Relaxed structures: AgBiOS

In AgBiOS, a fraction x of the Bi atoms was replaced by Sb. Every composition used one cell of 16 atoms with 4 of these sites, and the atoms and the lattice relaxed.

AgBiOS (P4/nmm), relaxed in HSE06+D3 (VASP):
{"group": "P4/nmm", "origin": 2, "cell": {"a": 3.92, "c": 9.061}, "sites": [["Ag", "2a", 0.25, 0.75, 0], ["Bi", "2c", 0.25, 0.25, 0.6364], ["O", "2b", 0.25, 0.75, 0.5], ["S", "2c", 0.25, 0.25, 0.1985]]}

AgBiOS (P4/nmm), relaxed in rev-vdW-DF2 (VASP):
{"group": "P4/nmm", "origin": 2, "cell": {"a": 3.95, "c": 9.122}, "sites": [["Ag", "2a", 0.25, 0.75, 0], ["Bi", "2c", 0.25, 0.25, 0.6383], ["O", "2b", 0.25, 0.75, 0.5], ["S", "2c", 0.25, 0.25, 0.1993]]}

AgBiOS (P4/nmm), relaxed in r2SCAN+D3(BJ) (VASP):
{"group": "P4/nmm", "origin": 2, "cell": {"a": 3.927, "c": 9.097}, "sites": [["Ag", "2a", 0.25, 0.75, 0], ["Bi", "2c", 0.25, 0.25, 0.6372], ["O", "2b", 0.25, 0.75, 0.5], ["S", "2c", 0.25, 0.25, 0.199]]}

Ag4Bi3SbO4S4 (I4mm), unstable to distortion according to a learned potential, relaxed in rev-vdW-DF2 (VASP):
{"group": "I4mm", "cell": {"a": 5.552, "c": 18.257}, "sites": [["Ag", "8c", 0.249, 0.249, 0.751], ["Bi", "2a", 0, 0, 0.4272], ["Bi", "4b", 0, 0.5, 0.07], ["O", "8c", 0.2443, 0.2443, 0.9987], ["S", "2a", 0, 0, 0.1503], ["S", "2a", 0, 0, 0.6468], ["S", "4b", 0, 0.5, 0.3491], ["Sb", "2a", 0, 0, 0.9385]]}

Ag4Bi3SbO4S4 (I4mm), unstable to distortion according to a learned potential, relaxed in r2SCAN+D3(BJ) (VASP):
{"group": "I4mm", "cell": {"a": 5.516, "c": 18.211}, "sites": [["Ag", "8c", 0.2488, 0.2488, 0.751], ["Bi", "2a", 0, 0, 0.4272], ["Bi", "4b", 0, 0.5, 0.0696], ["O", "8c", 0.2434, 0.2434, 0.9987], ["S", "2a", 0, 0, 0.1505], ["S", "2a", 0, 0, 0.6466], ["S", "4b", 0, 0.5, 0.3488], ["Sb", "2a", 0, 0, 0.9401]]}

Ag2BiSbO2S2 (Imma), unstable to distortion according to a learned potential, relaxed in rev-vdW-DF2 (VASP):
{"group": "Imma", "cell": {"a": 5.508, "b": 5.529, "c": 18.248}, "sites": [["Ag", "8f", 0.2481, 0, 0.5], ["Bi", "4e", 0, 0.25, 0.1759], ["O", "8g", 0.25, 0.0108, 0.75], ["S", "4e", 0, 0.25, 0.3975], ["S", "4e", 0, 0.25, 0.9008], ["Sb", "4e", 0, 0.25, 0.688]]}

Ag2BiSbO2S2 (Imma), unstable to distortion according to a learned potential, relaxed in r2SCAN+D3(BJ) (VASP):
{"group": "Imma", "cell": {"a": 5.466, "b": 5.494, "c": 18.208}, "sites": [["Ag", "8f", 0.2478, 0, 0], ["Bi", "4e", 0, 0.25, 0.6755], ["O", "8g", 0.25, 0.0126, 0.25], ["S", "4e", 0, 0.25, 0.4011], ["S", "4e", 0, 0.25, 0.8974], ["Sb", "4e", 0, 0.25, 0.1896]]}

Ag4BiSb3O4S4 (I4mm), unstable to distortion according to a learned potential, relaxed in rev-vdW-DF2 (VASP):
{"group": "I4mm", "cell": {"a": 5.489, "c": 18.188}, "sites": [["Ag", "8c", 0.249, 0.249, 0.7512], ["Bi", "2a", 0, 0, 0.0751], ["O", "8c", 0.2448, 0.2448, 0.4983], ["S", "2a", 0, 0, 0.3496], ["S", "2a", 0, 0, 0.8531], ["S", "4b", 0, 0.5, 0.1476], ["Sb", "2a", 0, 0, 0.5621], ["Sb", "4b", 0, 0.5, 0.4336]]}

Ag4BiSb3O4S4 (I4mm), unstable to distortion according to a learned potential, relaxed in r2SCAN+D3(BJ) (VASP):
{"group": "I4mm", "cell": {"a": 5.448, "c": 18.137}, "sites": [["Ag", "8c", 0.2488, 0.2488, 0.7513], ["Bi", "2a", 0, 0, 0.0758], ["O", "8c", 0.2438, 0.2438, 0.4981], ["S", "2a", 0, 0, 0.3492], ["S", "2a", 0, 0, 0.8533], ["S", "4b", 0, 0.5, 0.1475], ["Sb", "2a", 0, 0, 0.5604], ["Sb", "4b", 0, 0.5, 0.4344]]}

AgSbOS (P4/nmm), relaxed in HSE06+D3 (VASP):
{"group": "P4/nmm", "origin": 2, "cell": {"a": 3.827, "c": 8.954}, "sites": [["Ag", "2a", 0.25, 0.75, 0], ["O", "2b", 0.25, 0.75, 0.5], ["S", "2c", 0.25, 0.25, 0.2057], ["Sb", "2c", 0.25, 0.25, 0.6329]]}

AgSbOS (P4/nmm), relaxed in rev-vdW-DF2 (VASP):
{"group": "P4/nmm", "origin": 2, "cell": {"a": 3.861, "c": 9.049}, "sites": [["Ag", "2a", 0.25, 0.75, 0], ["O", "2b", 0.25, 0.75, 0.5], ["S", "2c", 0.25, 0.25, 0.2058], ["Sb", "2c", 0.25, 0.25, 0.6341]]}

AgSbOS (P4/nmm), relaxed in r2SCAN+D3(BJ) (VASP):
{"group": "P4/nmm", "origin": 2, "cell": {"a": 3.83, "c": 9.013}, "sites": [["Ag", "2a", 0.25, 0.75, 0], ["O", "2b", 0.25, 0.75, 0.5], ["S", "2c", 0.25, 0.25, 0.2061], ["Sb", "2c", 0.25, 0.25, 0.6328]]}
